Relaxed surfaces of Y4C5 (Pbam)

Miller indices refer to the conventional cell with roughly a = 6.6 Å, b = 12.0 Å, c = 3.7 Å. A slab's termination, or an adsorbate's site, needn't be the most stable one. Unless it was free, the lattice is the bulk crystal's, which may come from another functional.

A (110) slab (20 C and 16 Y atoms), relaxed in r2SCAN+rVV10:
36
Lattice="3.6604 0 0 0 13.6304 0 0 0 26.1517" pbc="T T F"
C 1.83 11.952 7.923
C 1.83 13.215 7.974
Y 0 4.94 8.573
Y 1.83 9.573 8.628
Y 1.83 1.857 9.044
C 1.83 7.186 9
C 1.83 6.02 9.637
Y 0 12.365 9.679
C 0 3.181 10.105
C 0 9.999 10.156
C 1.83 0.263 10.761
Y 0 7.558 10.755
Y 1.83 4.339 11.38
C 1.83 12.837 11.584
Y 0 1.406 11.937
Y 1.83 10.312 11.869
C 1.83 7.961 12.392
C 1.83 6.669 12.693
C 1.83 2.835 13.459
C 1.83 1.544 13.76
Y 0 8.099 14.215
Y 1.83 12.822 14.283
C 1.83 10.297 14.567
Y 1.83 5.165 14.772
Y 0 1.946 15.397
C 1.83 9.241 15.391
C 0 6.323 16.047
C 0 13.136 15.996
C 1.83 3.484 16.514
Y 0 10.77 16.473
Y 1.83 7.647 17.108
C 1.83 2.318 17.152
Y 1.83 13.562 17.523
Y 0 4.564 17.579
C 1.83 9.92 18.178
C 1.83 11.182 18.229

A (201) slab (50 C and 40 Y atoms), relaxed in r2SCAN+rVV10:
90
Lattice="9.8374 0 0 0 11.9418 0 0 0 26.5624" pbc="T T F"
C 1.526 8.697 7.684
C 6.444 9.216 7.684
C 6.42 7.925 7.779
C 1.501 9.988 7.779
Y 8.906 8.343 7.979
Y 3.987 9.57 7.979
Y 1.894 6.42 8.444
Y 6.812 11.493 8.444
Y 2.008 0.378 8.478
Y 6.927 5.593 8.478
C 9.38 6.022 8.555
C 4.461 11.891 8.555
C 2.304 2.785 8.79
C 7.223 3.186 8.79
Y 4.796 2.311 8.981
Y 9.715 3.66 8.981
C 7.505 1.934 9.095
C 2.586 4.037 9.095
C 3.309 7.8 9.964
C 8.227 10.113 9.964
C 8.564 8.855 10.317
C 3.645 9.058 10.317
Y 6.139 8.349 10.354
Y 1.22 9.564 10.354
Y 9.084 0.526 10.841
Y 4.165 5.445 10.841
C 6.573 5.997 10.837
C 1.654 11.915 10.837
Y 9.019 6.539 10.89
Y 4.101 11.373 10.89
Y 2.115 2.314 11.359
C 9.503 2.817 11.362
C 4.584 3.154 11.362
Y 7.034 3.657 11.359
C 4.777 1.85 11.562
C 9.695 4.121 11.562
C 0.803 7.804 12.632
C 5.722 10.109 12.632
Y 3.391 8.295 12.778
C 5.816 8.793 12.758
C 0.898 9.12 12.758
Y 8.309 9.617 12.778
C 8.779 0 13.281
Y 6.35 0.512 13.286
Y 1.431 5.459 13.286
C 3.86 5.971 13.281
Y 6.289 6.483 13.276
Y 1.371 11.43 13.276
Y 9.249 2.324 13.784
C 6.823 2.822 13.805
C 1.904 3.149 13.805
Y 4.33 3.647 13.784
C 1.999 1.833 13.931
C 6.917 4.138 13.931
C 7.863 7.82 15
C 2.944 10.092 15
Y 0.687 8.285 15.203
C 3.136 8.788 15.201
C 8.055 9.125 15.201
Y 5.606 9.628 15.203
C 6.067 0.026 15.725
Y 3.62 0.569 15.673
Y 8.539 5.402 15.673
C 1.148 5.944 15.725
Y 3.555 6.497 15.722
Y 8.474 11.416 15.722
Y 6.501 2.378 16.209
C 4.076 2.884 16.245
C 8.994 3.087 16.245
Y 1.582 3.593 16.209
C 9.331 1.829 16.599
C 4.412 4.142 16.599
C 5.135 7.905 17.468
C 0.216 10.008 17.468
Y 7.843 8.282 17.581
Y 2.925 9.631 17.581
C 0.498 8.756 17.772
C 5.416 9.157 17.772
C 3.259 0.051 18.007
C 8.178 5.92 18.007
Y 0.908 0.449 18.118
Y 5.827 5.522 18.118
Y 0.794 6.348 18.084
Y 5.713 11.564 18.084
Y 3.734 2.372 18.584
Y 8.652 3.599 18.584
C 6.219 1.954 18.784
C 1.301 4.017 18.784
C 1.276 2.726 18.879
C 6.195 3.245 18.879

A (100) slab (20 C and 16 Y atoms), relaxed in r2SCAN+rVV10:
36
Lattice="3.6604 0 0 0 11.9418 0 0 0 28.3666" pbc="T T F"
Y 1.83 11.417 7.676
C 1.83 9.105 8.26
Y 0 2.365 8.634
C 1.83 8.024 8.929
C 0 0.037 9.105
Y 0 9.56 9.955
C 1.83 2.798 10.118
C 1.83 4.121 10.127
Y 1.83 0.487 10.853
Y 1.83 6.455 10.91
C 1.83 8.819 11.686
Y 0 3.608 11.841
C 1.83 10.144 11.785
C 0 5.962 12.606
C 1.83 1.841 13.03
Y 0 8.266 13.239
C 1.83 3.076 13.493
Y 1.83 5.411 14.186
Y 1.83 11.382 14.18
C 1.83 9.047 14.874
Y 0 2.295 15.128
C 1.83 7.811 15.336
C 0 11.933 15.76
Y 0 9.579 16.525
C 1.83 4.173 16.582
C 1.83 2.849 16.68
Y 1.83 0.484 17.456
Y 1.83 6.458 17.514
C 1.83 8.769 18.249
C 1.83 10.092 18.239
Y 0 3.589 18.412
C 0 6.008 19.261
C 1.83 2.053 19.438
Y 0 8.336 19.732
C 1.83 3.134 20.107
Y 1.83 5.447 20.69

A (210) slab (40 C and 32 Y atoms), relaxed in r2SCAN+rVV10 with the first 35 atoms held:
72
Lattice="3.6604 0 0 0 24.7711 0 0 0 29.514" pbc="T T F"
C 1.83 0.647 12.101
C 1.83 12.049 12.096
Y 1.83 21.692 12.133
C 0 15 12.231
C 1.83 24.096 12.189
C 1.83 5.904 12.272
Y 1.83 8.308 12.329
C 1.83 4.583 12.36
C 1.83 17.952 12.365
C 1.83 10.868 12.697
Y 0 12.932 13.529
Y 1.83 15.915 13.643
Y 0 19.187 13.757
C 0 21.629 13.815
Y 0 24.071 13.872
Y 1.83 2.572 13.986
Y 0 5.555 14.1
C 1.83 7.619 14.933
C 1.83 0.535 15.264
Y 1.83 10.178 15.301
C 1.83 13.904 15.269
C 0 3.486 15.399
C 1.83 12.582 15.357
C 1.83 19.162 15.44
C 1.83 6.438 15.533
C 1.83 17.84 15.528
Y 1.83 21.566 15.497
C 1.83 24.125 15.864
Y 0 1.418 16.697
Y 1.83 4.401 16.811
Y 0 7.673 16.925
C 0 10.115 16.983
Y 0 12.557 17.04
Y 1.83 15.829 17.154
Y 0 18.812 17.268
Y 1.83 0.842 7.709
Y 0 3.846 7.876
C 1.83 5.917 8.786
C 1.83 23.529 8.847
C 1.83 10.822 8.894
C 0 1.734 8.983
Y 1.83 8.343 9.005
C 1.83 4.646 9.182
C 1.83 12.038 9.245
C 1.83 22.654 9.77
Y 0 24.385 10.372
Y 1.83 2.637 10.527
Y 0 5.887 10.608
C 0 8.402 10.591
Y 0 10.824 10.685
Y 1.83 14.008 10.818
Y 0 17.087 11.069
C 1.83 19.215 11.987
C 1.83 20.917 18.135
C 1.83 2.337 18.23
C 1.83 6.437 18.355
Y 1.83 23.401 18.437
C 1.83 13.803 18.475
C 1.83 1.059 18.561
Y 1.83 10.124 18.61
C 1.83 7.651 18.71
C 0 16.677 18.654
C 1.83 19.686 18.667
C 1.83 12.52 18.829
Y 0 14.617 19.754
Y 1.83 17.737 19.981
Y 0 1.034 20.105
Y 0 20.893 20.087
C 0 23.434 20.235
C 1.83 19.702 21.515
C 1.83 20.93 21.849
Y 1.83 23.3 21.778
